Relaxed structures from a DFT study of these cases:
- a Si dangling bond (backed by one Ge, one O and one Si) with As in place of the Si near the interface of HfO2/SiO2 on Si0.75Ge0.25(001) strained to Si
- a Si dangling bond (backed by one Ge, one O and one Si) near the interface of HfO2/SiO2 on Si0.75Ge0.25(001) strained to Si

They can include metastable forms and reference structures, such as a clean host or a free molecule. Learned potentials proposed many of the starting structures, and made any amorphous part.

A periodic cell (AsGe22H3Hf33O130Si99), relaxed in r2SCAN:
288
Lattice="10.8885 0 0 0 10.8885 0 1.0626 -0.3853 38.1647" pbc="T T T"
O 2.84 2.771 0.082
O 8.309 8.141 0.13
Si 4.047 3.867 0.225
Si 9.475 9.276 0.202
Si 1.592 1.754 0.329
Si 1.997 7.063 0.294
Si 4.068 9.395 0.281
Si 7.203 6.986 0.403
Si 7.501 1.807 0.487
Si 9.141 3.577 0.486
Ge 2.824 0.062 1.542
Si 0.242 8.143 1.5
Si 8.513 0.057 1.636
Si 5.675 2.779 1.609
Si 3.068 5.512 1.639
Ge 5.586 8.186 1.63
Ge 8.301 5.395 1.734
Ge 0.064 2.76 1.765
Si 4.292 1.38 2.938
Ge 1.554 4.217 2.997
Si 9.806 6.795 2.962
Si 1.517 9.527 2.971
Ge 7.017 9.619 2.97
Si 6.913 4.096 3.135
Si 4.332 6.812 3.111
Si 9.763 1.299 3.176
Ge 8.399 8.164 4.347
Si 5.61 0.046 4.374
Ge 2.928 2.741 4.356
Si 8.342 2.718 4.429
Si 0.198 5.513 4.436
Si 2.908 8.205 4.371
Si 0.255 -0.041 4.47
Si 5.647 5.478 4.514
Si 1.585 1.373 5.803
Si 6.972 1.373 5.755
Si 4.253 4.11 5.784
Si 9.73 4.101 5.781
Si 7.038 6.836 5.823
Si 1.562 6.859 5.758
Si 9.737 9.524 5.774
Si 4.282 9.553 5.77
Ge 8.352 0.006 7.137
Ge 5.604 2.722 7.144
Si 2.962 0.048 7.167
Si 0.205 2.735 7.16
Ge 2.902 5.486 7.162
Si 8.404 5.478 7.173
Si 5.654 8.199 7.166
Ge 11.065 8.154 7.173
Si 9.732 1.371 8.527
Si 1.539 4.109 8.548
Ge 6.989 4.125 8.54
Si 4.312 6.824 8.547
Ge 1.564 9.576 8.545
Si 4.287 1.376 8.589
Si 9.719 6.804 8.601
Si 7.005 9.539 8.564
Si 5.685 0.031 9.935
Si 11.032 0.008 9.92
Ge 8.346 2.698 9.942
Si 2.942 2.798 9.905
Si 11.091 5.451 9.949
Si 8.356 8.188 9.947
Si 5.625 5.473 9.951
Ge 2.958 8.181 9.954
Si 1.547 1.407 11.145
Si 9.688 4.113 11.272
Si 1.557 6.812 11.325
Si 6.982 6.833 11.294
Si 4.366 9.566 11.291
Si 6.994 1.345 11.399
Si 4.3 4.115 11.366
Si 9.689 9.545 11.363
Ge 2.95 0.108 12.515
Ge 11.025 2.662 12.549
Si 2.967 5.544 12.71
Ge 8.326 5.46 12.69
Si 11.092 8.175 12.69
Si 8.33 -0.019 12.805
Si 5.655 2.731 12.767
Ge 5.675 8.192 12.752
Ge 1.527 4.084 13.876
Si 1.64 9.594 13.884
Si 4.279 1.334 14.082
Si 9.757 1.323 14.081
Si 9.757 6.798 14.069
Si 6.983 4.096 14.166
Si 4.233 6.911 14.196
Ge 7.039 9.513 14.351
Si 2.624 2.514 15.233
Si 0.538 0.176 15.307
Si 8.728 2.995 15.334
Si 3.256 8.772 15.362
Si 5.057 10.418 15.407
As 11.092 5.372 15.455
Si 5.838 5.751 15.451
Si 8.268 7.809 15.622
O 1.561 1.378 15.743
O 9.805 4.119 15.857
O 7.061 6.745 15.886
O 3.051 3.316 16.577
O 8.173 2.204 16.66
O 11.184 10.245 16.714
H 5.295 -0.039 16.814
O 2.469 8.647 16.83
O 5.119 5.399 16.873
O 8.911 8.055 17.118
Si 1.27 9.361 17.688
Si 2.591 3.377 18.127
O 6.471 3.54 18.066
Si 7.86 2.709 18.164
O 1.066 3.965 18.247
O 10.037 5.901 18.186
Si 5.314 4.647 18.282
Si 9.789 7.49 18.37
O 11.218 8.248 18.391
O 2.686 1.895 18.74
O 9.223 3.454 18.678
O 3.825 4.215 18.797
Si 10.501 4.475 18.822
O 1.959 10.262 18.842
O 7.453 1.48 19.11
O 5.945 5.577 19.451
Si 2.065 0.755 19.685
O 8.999 7.74 19.795
O 0.564 1.277 20.05
O 6.665 10.063 20.142
Si 7.53 0.539 20.409
O 10.732 4.72 20.394
O 9.126 0.251 20.603
O 2.927 0.568 21.035
Si 6.383 5.185 20.964
Si 10.388 1.028 21.216
O 7.826 4.527 21.238
Si 9.192 7.987 21.39
Hf 5.995 8.794 21.472
O 5.279 4.152 21.592
O 6.379 6.656 21.671
O 7.069 1.209 21.798
O 3.247 5.751 21.823
O 10.361 8.949 21.752
Hf 9.711 4.456 21.993
O 4.143 8.224 22.043
O 10.026 2.409 22.064
O 9.317 6.575 22.24
O 7.852 8.567 22.219
O 2.847 3.135 22.325
Si 3.884 4.358 22.35
O 1.544 7.69 22.311
O 11.046 0.275 22.496
Si 3.008 7.178 22.53
O 5.388 10.272 22.734
Hf 3.143 1.027 22.946
O 11.287 4.808 23.308
Hf 0.69 9.228 23.286
O 2.581 9.948 23.449
Hf 7.577 6.63 23.494
Hf 6.574 0.845 23.689
O 4.898 1.951 23.74
O 1.587 1.807 23.895
O 3.836 4.593 24.008
O 6.465 5.001 23.978
Hf 10.431 1.533 24.117
O 8.854 4.858 24.113
O 8.404 1.976 24.163
O 3.341 7.2 24.206
O 5.875 7.609 24.201
Hf 1.841 3.822 24.333
Hf 4.434 9.187 24.285
O 11.458 7.821 24.821
Hf 10.425 6.026 24.894
O 8.725 7.446 24.948
O 10.63 10.594 24.892
O 6.217 10.141 25.047
Hf 5.034 5.916 25.142
O 3.712 0.329 25.216
Hf 7.498 3.599 25.171
O 10.994 3.065 25.417
O 1.375 5.472 25.628
O 6.576 1.664 25.702
Hf 4.537 2.191 25.878
O 2.712 3.003 26.058
O 5.582 4.003 26.089
Hf 2.152 7.309 26.169
O 3.711 8.765 26.188
O 6.695 6.263 26.481
O 3.755 6.015 26.667
O 8.598 9.761 26.681
O 9.784 5.986 26.768
Hf 6.814 -0.253 26.912
Hf 8.293 7.578 26.942
Hf 10.517 10.411 26.947
O 1.45 0.767 27.007
O 1.276 9.111 27.027
O 7.99 3.748 27.064
Hf 3.015 10.466 27.062
O 9.919 1.444 27.19
Hf 0.933 2.707 27.314
O 4.686 0.882 27.51
O 6.488 8.809 27.713
Hf 6.504 4.907 28.049
O 1.939 6.894 28.229
O 9.968 7.936 28.179
O 7.26 1.124 28.347
O 10.384 3.904 28.359
Hf 8.871 2.486 28.534
O 2.235 3.781 28.477
O 4.898 3.66 28.612
Hf 3.373 5.462 28.651
O 8.017 6.163 28.706
Hf 9.949 5.845 28.909
O 5.218 6.38 29.005
O 2.765 9.711 29.024
O 10.614 10.325 29.031
Hf 0.828 8.502 29.135
Hf 5.592 1.871 29.36
O 0.917 1.858 29.505
Hf 5.759 8.32 29.545
O 7.292 3.459 29.56
O 5.404 10.476 29.817
O 3.722 1.498 30.052
O 11.062 6.928 30.272
O 9.27 1.87 30.43
Hf 2.35 2.959 30.357
O 2.898 5.103 30.537
O 7.375 8.195 30.523
Hf 10.892 0.48 30.741
Hf 3.6 10.353 30.677
O 9.53 4.657 30.892
O 4.396 8.46 31.045
O 0.912 9.352 31.044
O 5.844 2.495 31.394
Hf 7.921 3.233 31.55
O 1.94 0.847 31.757
O 1.046 3.678 31.808
Si 10.568 4.494 32.111
Si 7.702 8.395 32.092
O 3.494 3.37 32.227
O 7.065 4.919 32.225
Hf 11.155 7.859 32.298
O 9.873 0.083 32.433
O 2.383 7.202 32.416
O 9.163 7.833 32.359
O 7.453 9.942 32.465
Hf 2.504 5.174 32.614
Si 4.825 2.591 32.669
O 7.798 1.696 32.785
O 11.224 5.803 32.779
O 6.49 7.581 32.908
O 3.204 9.827 32.856
O 4.254 1.107 33.041
Si 8.399 0.236 33.076
Si 2.741 0.466 33.146
O 4.714 5.932 33.093
Hf 4.045 7.941 33.115
O 9.745 3.576 33.209
Si 6.364 5.927 33.24
O 5.433 3.312 34.002
O 11.188 8.712 34.089
O 1.916 0.772 34.463
O 2.428 5.178 34.577
O 8.252 0.052 34.7
O 7.174 5.828 34.654
Si 9.966 3.424 34.87
O 3.406 7.592 34.972
O 11.495 2.876 35.207
O 8.776 2.495 35.411
O 9.627 4.903 35.413
O 9.249 7.459 35.395
O 3.477 2.535 35.48
Si 5.104 2.789 35.528
Si 10.748 8.127 35.519
Si 1.945 1.955 35.582
Si 8.478 6.05 35.61
Si 2.428 6.431 35.597
Si 7.794 1.227 35.708
O 6.181 1.554 35.662
O 11.81 6.962 35.879
O 5.439 3.783 36.781
O 10.808 9.202 36.769
O 1.849 1.267 37.046
O 2.838 5.857 37.067
O 7.865 5.975 37.113
O 8.115 0.763 37.213
H 5.784 9.584 37.24
H 10.704 3.629 37.334
O 4.016 7.912 37.969

A periodic cell (AsGe22H3Hf33O130Si99), relaxed in HSE06:
288
Lattice="10.8885 0 0 0 10.8885 0 1.0626 -0.3853 38.1647" pbc="T T T"
O 2.841 2.757 0.109
Si 4.045 3.853 0.241
O 8.311 8.133 0.158
Si 9.476 9.264 0.217
Si 1.595 1.74 0.344
Si 1.998 7.062 0.301
Si 4.065 9.39 0.295
Si 7.203 6.981 0.416
Si 7.495 1.797 0.507
Si 9.13 3.561 0.509
Si 0.243 8.134 1.513
Si 8.511 0.045 1.646
Ge 2.825 0.053 1.562
Si 5.672 2.769 1.628
Si 3.066 5.505 1.644
Ge 5.582 8.177 1.643
Ge 8.297 5.385 1.75
Ge 0.06 2.747 1.776
Si 4.291 1.371 2.953
Ge 1.551 4.211 3.001
Si 9.807 6.785 2.97
Si 1.514 9.517 2.984
Ge 7.014 9.612 2.979
Si 6.908 4.087 3.148
Si 4.329 6.799 3.12
Si 9.76 1.286 3.186
Si 5.608 0.038 4.383
Ge 2.924 2.735 4.361
Si 8.341 2.709 4.433
Si 0.196 5.503 4.443
Si 2.907 8.195 4.377
Ge 8.398 8.154 4.351
Si 5.644 5.469 4.524
Si 0.253 10.838 4.479
Si 1.582 1.365 5.807
Si 6.97 1.365 5.758
Si 4.249 4.102 5.788
Si 9.728 4.091 5.785
Si 7.036 6.827 5.828
Si 1.56 6.851 5.759
Si 4.28 9.544 5.774
Si 9.735 9.514 5.778
Ge 8.35 -0.002 7.137
Ge 5.602 2.714 7.145
Si 2.96 0.041 7.166
Si 0.203 2.728 7.161
Ge 2.899 5.479 7.164
Si 8.403 5.47 7.173
Ge 11.063 8.145 7.174
Si 5.652 8.191 7.167
Si 9.731 1.363 8.525
Si 1.536 4.101 8.547
Ge 6.986 4.118 8.539
Si 4.312 6.817 8.545
Ge 1.563 9.569 8.544
Si 4.284 1.367 8.589
Si 9.717 6.795 8.601
Si 7.002 9.532 8.562
Si 5.684 0.024 9.93
Si 11.029 0.001 9.916
Ge 8.344 2.69 9.939
Si 2.939 2.792 9.9
Si 11.09 5.443 9.945
Si 5.622 5.467 9.946
Si 8.355 8.181 9.941
Ge 2.958 8.175 9.951
Si 1.544 1.4 11.134
Si 9.688 4.107 11.265
Si 1.556 6.805 11.319
Si 6.979 6.827 11.283
Si 4.367 9.559 11.285
Si 6.991 1.337 11.394
Si 4.298 4.109 11.358
Si 9.687 9.538 11.354
Ge 2.95 0.104 12.503
Ge 11.023 2.653 12.539
Si 2.97 5.542 12.7
Ge 8.323 5.456 12.678
Ge 5.676 8.186 12.743
Si 11.09 8.168 12.678
Si 8.329 -0.028 12.794
Si 5.651 2.726 12.756
Ge 1.524 4.083 13.861
Si 1.64 9.587 13.868
Si 4.276 1.33 14.07
Si 9.753 1.314 14.069
Si 6.979 4.092 14.15
Si 9.755 6.794 14.056
Si 4.235 6.907 14.187
Ge 7.04 9.505 14.339
Si 2.621 2.51 15.216
Si 0.54 0.171 15.286
Si 8.72 2.987 15.315
Si 3.258 8.77 15.342
As 11.078 5.36 15.435
Si 5.843 5.747 15.44
Si 5.056 10.412 15.385
Si 8.269 7.804 15.613
O 1.557 1.376 15.711
O 9.795 4.114 15.815
O 7.065 6.74 15.868
O 8.167 2.206 16.645
O 3.038 3.306 16.565
O 11.195 10.247 16.695
H 5.293 -0.051 16.793
O 2.479 8.655 16.813
O 5.132 5.39 16.862
O 8.913 8.048 17.107
Si 1.28 9.366 17.668
Si 7.864 2.71 18.149
Si 2.586 3.379 18.113
O 6.473 3.533 18.062
O 1.069 3.977 18.241
O 10.052 5.91 18.182
Si 5.318 4.639 18.27
Si 9.8 7.496 18.358
O 11.225 8.256 18.367
O 9.223 3.467 18.648
O 2.669 1.902 18.734
O 3.827 4.209 18.774
Si 10.502 4.48 18.812
O 1.965 10.266 18.824
O 7.472 1.485 19.104
O 5.941 5.564 19.446
Si 2.059 0.755 19.673
O 9.022 7.751 19.786
O 11.443 1.257 20.045
O 6.661 10.071 20.129
Si 7.527 0.542 20.4
O 10.716 4.706 20.385
O 9.119 0.249 20.61
O 2.921 0.579 21.02
Si 6.372 5.183 20.962
Si 10.384 1.023 21.214
O 7.811 4.529 21.248
Si 9.191 7.982 21.384
Hf 5.99 8.793 21.452
O 5.265 4.161 21.594
O 6.365 6.655 21.662
O 7.059 1.208 21.787
O 3.237 5.761 21.831
O 10.348 8.941 21.782
Hf 9.701 4.455 21.989
O 4.147 8.228 22.043
O 10.026 2.404 22.059
O 9.307 6.567 22.227
O 7.843 8.551 22.196
O 2.842 3.149 22.331
O 1.552 7.708 22.312
Si 3.876 4.371 22.355
O 11.042 0.275 22.494
Si 3.01 7.19 22.534
O 5.411 10.254 22.734
Hf 3.126 1.036 22.931
O 11.267 4.802 23.312
Hf 0.694 9.235 23.293
O 2.591 9.96 23.442
Hf 7.568 6.63 23.484
Hf 6.572 0.846 23.678
O 4.881 1.932 23.73
O 1.578 1.82 23.881
O 3.831 4.6 24.009
O 6.461 5.006 23.987
Hf 10.43 1.541 24.109
O 8.845 4.862 24.107
O 8.398 1.982 24.161
O 3.341 7.211 24.206
O 5.872 7.604 24.208
Hf 1.835 3.829 24.337
Hf 4.439 9.192 24.285
O 11.454 7.827 24.822
Hf 10.416 6.031 24.889
O 8.718 7.435 24.942
O 10.634 10.61 24.895
O 6.214 10.153 25.05
O 3.705 0.328 25.23
Hf 7.49 3.605 25.176
Hf 5.033 5.915 25.152
O 10.996 3.06 25.42
O 1.367 5.482 25.616
O 6.565 1.675 25.683
Hf 4.528 2.184 25.865
O 2.706 3.004 26.052
O 5.575 4.004 26.093
Hf 2.149 7.313 26.171
O 3.701 8.771 26.185
O 6.69 6.264 26.491
O 3.746 6.022 26.67
O 8.604 9.761 26.68
O 9.779 5.992 26.766
Hf 6.821 -0.249 26.911
Hf 8.294 7.575 26.942
Hf 10.522 10.423 26.949
O 1.452 0.768 27.019
O 1.275 9.116 27.034
O 7.977 3.748 27.072
Hf 3.015 10.466 27.072
O 9.924 1.451 27.205
Hf 0.931 2.706 27.32
O 4.686 0.895 27.508
O 6.499 8.82 27.722
Hf 6.504 4.913 28.058
O 1.934 6.895 28.228
O 9.968 7.927 28.181
O 7.254 1.134 28.34
O 10.379 3.908 28.361
Hf 8.866 2.492 28.54
O 2.235 3.779 28.48
O 4.902 3.676 28.632
Hf 3.372 5.463 28.653
O 8.019 6.167 28.706
Hf 9.951 5.852 28.906
O 5.21 6.393 29.006
O 2.767 9.71 29.035
O 10.616 10.321 29.029
Hf 0.825 8.503 29.137
Hf 5.589 1.875 29.361
O 0.915 1.861 29.521
O 7.291 3.458 29.57
Hf 5.763 8.33 29.551
O 5.399 10.479 29.81
O 3.725 1.502 30.059
O 11.058 6.929 30.273
O 9.26 1.861 30.428
Hf 2.351 2.964 30.362
O 2.888 5.098 30.537
O 7.374 8.21 30.536
Hf 10.887 0.477 30.742
Hf 3.604 10.36 30.684
O 9.538 4.637 30.917
O 0.897 9.349 31.045
O 4.41 8.476 31.058
O 5.85 2.485 31.406
Hf 7.924 3.23 31.559
O 1.942 0.836 31.762
O 1.061 3.677 31.825
Si 10.58 4.484 32.13
Si 7.711 8.4 32.101
O 3.508 3.379 32.222
O 7.071 4.912 32.248
Hf 11.158 7.855 32.303
O 9.877 0.088 32.438
O 2.396 7.204 32.421
O 9.169 7.838 32.359
O 7.464 9.943 32.485
Hf 2.513 5.178 32.618
Si 4.826 2.589 32.674
O 7.813 1.697 32.796
O 11.239 5.801 32.775
O 6.506 7.581 32.916
O 3.211 9.831 32.862
O 4.246 1.111 33.04
Si 8.41 0.238 33.088
O 4.732 5.944 33.105
Hf 4.054 7.944 33.123
Si 2.739 0.464 33.151
O 9.774 3.573 33.24
Si 6.379 5.932 33.253
O 5.424 3.299 34.014
O 11.184 8.701 34.099
O 1.917 0.774 34.467
O 2.441 5.191 34.579
O 8.264 0.054 34.711
O 7.186 5.835 34.667
Si 9.983 3.418 34.898
O 3.42 7.599 34.979
O 11.508 2.87 35.243
O 8.796 2.483 35.43
O 9.626 4.891 35.441
O 9.263 7.446 35.413
O 3.484 2.515 35.499
Si 5.108 2.773 35.541
Si 10.757 8.12 35.532
Si 1.953 1.94 35.601
Si 8.485 6.045 35.629
Si 2.444 6.438 35.601
Si 7.805 1.224 35.721
O 6.195 1.551 35.665
O 11.828 6.967 35.887
O 5.439 3.758 36.799
O 10.811 9.187 36.786
O 1.865 1.242 37.058
O 2.847 5.865 37.072
O 7.866 5.977 37.126
O 8.112 0.766 37.229
H 5.781 9.58 37.255
H 10.682 3.608 37.353
O 4.009 7.916 37.988

A periodic cell (AsGe22H3Hf33O130Si99, charge -1, net moment 1 μB), relaxed in HSE06:
288
Lattice="10.8885 0 0 0 10.8885 0 1.0626 -0.3853 38.1647" pbc="T T T"
O 2.883 2.784 0.118
Si 4.087 3.881 0.24
O 8.356 8.159 0.162
Si 9.52 9.292 0.211
Si 2.046 7.095 0.298
Si 4.116 9.422 0.313
Si 1.637 1.767 0.36
Si 7.246 7.009 0.427
Si 7.539 1.828 0.513
Si 9.179 3.595 0.522
Si 0.296 8.174 1.518
Ge 2.877 0.087 1.584
Si 5.723 2.809 1.639
Si 3.117 5.542 1.647
Si 8.565 0.081 1.653
Ge 5.636 8.215 1.664
Ge 0.112 2.788 1.795
Ge 8.351 5.422 1.767
Si 4.349 1.412 2.974
Ge 1.609 4.253 3.021
Si 9.866 6.828 2.987
Si 1.566 9.552 3.005
Ge 7.073 9.652 2.999
Si 4.381 6.834 3.137
Si 9.812 1.323 3.203
Si 6.963 4.124 3.169
Si 5.673 0.085 4.41
Ge 2.988 2.781 4.387
Si 2.968 8.237 4.402
Ge 8.462 8.201 4.377
Si 0.313 -0.005 4.502
Si 8.402 2.753 4.462
Si 5.704 5.513 4.546
Si 0.264 5.557 4.466
Si 1.647 1.411 5.835
Si 7.034 1.411 5.796
Si 4.315 4.149 5.82
Si 9.799 4.144 5.809
Si 1.628 6.901 5.8
Si 4.345 9.59 5.802
Si 9.8 9.562 5.809
Si 7.1 6.874 5.856
Si 3.032 0.093 7.2
Ge 8.424 0.05 7.179
Si 0.28 2.787 7.193
Ge 5.671 2.768 7.187
Ge 2.977 5.53 7.207
Si 8.479 5.526 7.202
Ge 0.245 8.206 7.217
Si 5.723 8.244 7.202
Si 4.352 1.419 8.634
Si 9.807 1.431 8.56
Si 1.618 4.151 8.597
Ge 7.071 4.174 8.574
Si 4.397 6.869 8.593
Si 9.79 6.852 8.643
Ge 1.634 9.636 8.593
Si 7.075 9.582 8.607
Si 5.765 0.086 9.975
Si 11.114 0.096 9.965
Ge 8.426 2.753 9.987
Si 3.028 2.851 9.966
Si 5.733 5.529 9.996
Si 11.165 5.495 9.988
Ge 3.026 8.225 9.989
Si 8.437 8.244 9.996
Si 1.61 1.495 11.227
Si 9.764 4.169 11.326
Si 4.442 9.613 11.31
Si 7.075 1.404 11.45
Si 4.426 4.162 11.41
Si 1.628 6.853 11.365
Si 7.094 6.873 11.362
Si 9.767 9.636 11.39
Ge 3.037 0.163 12.538
Ge 11.084 2.756 12.66
Si 3.062 5.574 12.721
Si 11.149 8.241 12.694
Ge 8.45 5.509 12.793
Ge 5.751 8.241 12.768
Si 8.417 0.064 12.862
Si 5.791 2.803 12.854
Si 1.725 9.624 13.878
Ge 1.606 4.195 13.973
Si 4.367 1.388 14.1
Si 9.821 1.403 14.195
Si 4.317 6.947 14.197
Si 9.892 6.881 14.152
Si 7.159 4.133 14.309
Ge 7.1 9.569 14.357
Si 0.619 0.187 15.302
Si 2.696 2.541 15.25
As 0.786 5.966 15.386
Si 3.328 8.793 15.361
Si 5.114 10.456 15.42
Si 5.908 5.795 15.484
Si 8.314 7.881 15.64
O 1.653 1.377 15.72
Si 8.797 2.937 15.662
O 7.109 6.818 15.906
O 9.84 3.812 16.539
O 3.128 3.28 16.616
O 7.896 1.998 16.674
O 11.253 10.238 16.691
H 5.357 -0.018 16.829
O 2.553 8.674 16.83
O 5.125 5.464 16.876
O 8.917 8.207 17.127
Si 1.312 9.333 17.667
O 6.053 3.298 17.948
O 9.899 5.911 17.939
Si 7.49 2.566 18.141
Si 2.462 3.395 18.098
O 0.93 3.869 18.064
Si 10.165 4.294 18.241
Si 5.141 4.593 18.231
Si 9.797 7.467 18.291
O 11.254 8.193 18.324
O 8.726 3.451 18.691
O 2.638 1.939 18.779
O 3.621 4.353 18.772
O 1.971 10.247 18.83
O 7.124 1.367 19.139
O 5.959 5.387 19.392
Si 2.031 0.749 19.66
O 9.051 7.667 19.75
O 11.398 1.201 20.007
O 10.446 4.55 19.959
O 6.609 9.927 20.155
Si 7.429 0.433 20.391
O 9.047 0.244 20.465
Si 6.31 5.103 20.933
O 2.875 0.557 21.022
Si 10.3 0.99 21.137
Si 9.189 7.912 21.339
O 7.748 4.55 21.381
Hf 5.933 8.699 21.498
O 5.196 4.086 21.558
O 6.241 6.586 21.605
Hf 9.752 4.431 21.68
O 10.298 8.925 21.739
O 7.051 1.066 21.819
O 3.18 5.723 21.815
O 9.954 2.378 21.976
O 4.052 8.201 22.02
O 9.361 6.5 22.189
O 7.818 8.411 22.155
O 2.787 3.111 22.318
Si 3.823 4.332 22.332
O 1.468 7.655 22.314
O 10.917 0.244 22.446
Si 2.934 7.15 22.515
O 5.327 10.214 22.744
Hf 3.095 0.991 22.921
O 11.211 4.72 23.194
Hf 11.511 9.222 23.266
Hf 7.546 6.488 23.375
O 2.522 9.925 23.435
Hf 6.513 0.782 23.695
O 4.845 1.907 23.725
O 1.519 1.766 23.834
Hf 10.359 1.537 24.028
O 3.779 4.567 23.985
O 6.385 4.932 23.961
O 8.333 1.933 24.148
O 8.782 4.821 24.139
O 5.824 7.543 24.11
O 3.279 7.177 24.188
Hf 1.772 3.785 24.268
Hf 4.379 9.137 24.268
Hf 10.361 5.992 24.779
O 11.38 7.821 24.796
O 8.639 7.378 24.853
O 10.582 10.616 24.863
Hf 7.455 3.571 25.137
Hf 4.989 5.887 25.114
O 6.16 10.086 25.055
O 3.666 0.294 25.214
O 10.95 3.028 25.376
O 1.311 5.456 25.517
O 6.514 1.62 25.691
Hf 4.482 2.167 25.848
O 2.65 2.974 26.009
O 5.531 3.977 26.092
Hf 2.077 7.278 26.127
O 3.644 8.727 26.169
O 6.631 6.252 26.46
O 3.684 5.989 26.634
O 8.565 9.738 26.635
O 9.757 5.994 26.692
Hf 6.787 -0.271 26.898
Hf 8.262 7.539 26.853
Hf 10.482 10.409 26.908
O 1.416 0.747 27.009
O 7.932 3.723 27.048
O 1.231 9.1 27.005
Hf 2.976 10.438 27.044
O 9.892 1.434 27.199
Hf 0.892 2.687 27.268
O 4.628 0.884 27.502
O 6.466 8.8 27.709
Hf 6.463 4.891 28.021
O 9.932 7.916 28.13
O 1.853 6.85 28.186
O 7.218 1.114 28.335
O 10.347 3.899 28.323
Hf 8.829 2.485 28.514
O 2.201 3.756 28.451
O 4.862 3.661 28.632
Hf 3.327 5.449 28.618
O 7.996 6.142 28.652
Hf 9.931 5.856 28.833
O 5.168 6.38 28.978
O 2.733 9.674 29.01
O 10.579 10.306 29.008
Hf 11.67 8.495 29.101
Hf 5.553 1.857 29.345
O 0.89 1.85 29.522
Hf 5.743 8.309 29.532
O 7.258 3.449 29.554
O 5.358 10.455 29.793
O 3.695 1.48 30.061
O 11.004 6.932 30.245
Hf 2.33 2.955 30.339
O 9.227 1.844 30.406
O 2.847 5.095 30.512
O 7.351 8.203 30.532
Hf 10.858 0.467 30.717
Hf 3.56 10.333 30.661
O 9.52 4.603 30.916
O 4.387 8.458 31.044
O 0.887 9.339 31.018
O 5.834 2.467 31.397
Hf 7.902 3.223 31.533
O 1.918 0.82 31.766
O 1.054 3.662 31.82
Si 10.569 4.466 32.121
Si 7.697 8.404 32.093
O 3.506 3.385 32.203
O 7.068 4.906 32.255
Hf 11.144 7.846 32.275
O 9.865 0.084 32.429
O 2.387 7.196 32.408
O 9.157 7.847 32.354
O 7.452 9.947 32.487
Hf 2.499 5.171 32.601
Si 4.815 2.586 32.667
O 11.23 5.794 32.748
O 7.811 1.704 32.794
O 6.501 7.581 32.918
O 3.207 9.828 32.853
Si 8.402 0.243 33.085
Si 2.728 0.459 33.147
O 4.229 1.118 33.052
O 4.733 5.942 33.107
Hf 4.049 7.938 33.103
O 9.791 3.568 33.256
Si 6.381 5.931 33.258
O 5.422 3.295 34.006
O 11.19 8.688 34.08
O 1.926 0.772 34.48
O 2.437 5.202 34.57
O 8.268 0.065 34.712
O 7.196 5.842 34.673
Si 10 3.425 34.906
O 3.419 7.612 34.967
O 11.524 2.872 35.262
O 8.814 2.491 35.442
O 9.274 7.456 35.415
O 3.498 2.523 35.51
Si 5.122 2.782 35.539
O 9.637 4.899 35.45
Si 10.771 8.126 35.522
Si 1.97 1.94 35.612
Si 8.497 6.054 35.634
Si 2.453 6.449 35.593
Si 7.822 1.235 35.73
O 6.212 1.563 35.675
O 11.836 6.972 35.891
O 5.463 3.776 36.791
O 10.836 9.202 36.773
O 1.898 1.252 37.077
O 2.879 5.901 37.068
O 7.892 6.001 37.141
O 8.137 0.787 37.241
H 5.833 9.618 37.277
H 10.734 3.649 37.369
O 4.067 7.944 37.99
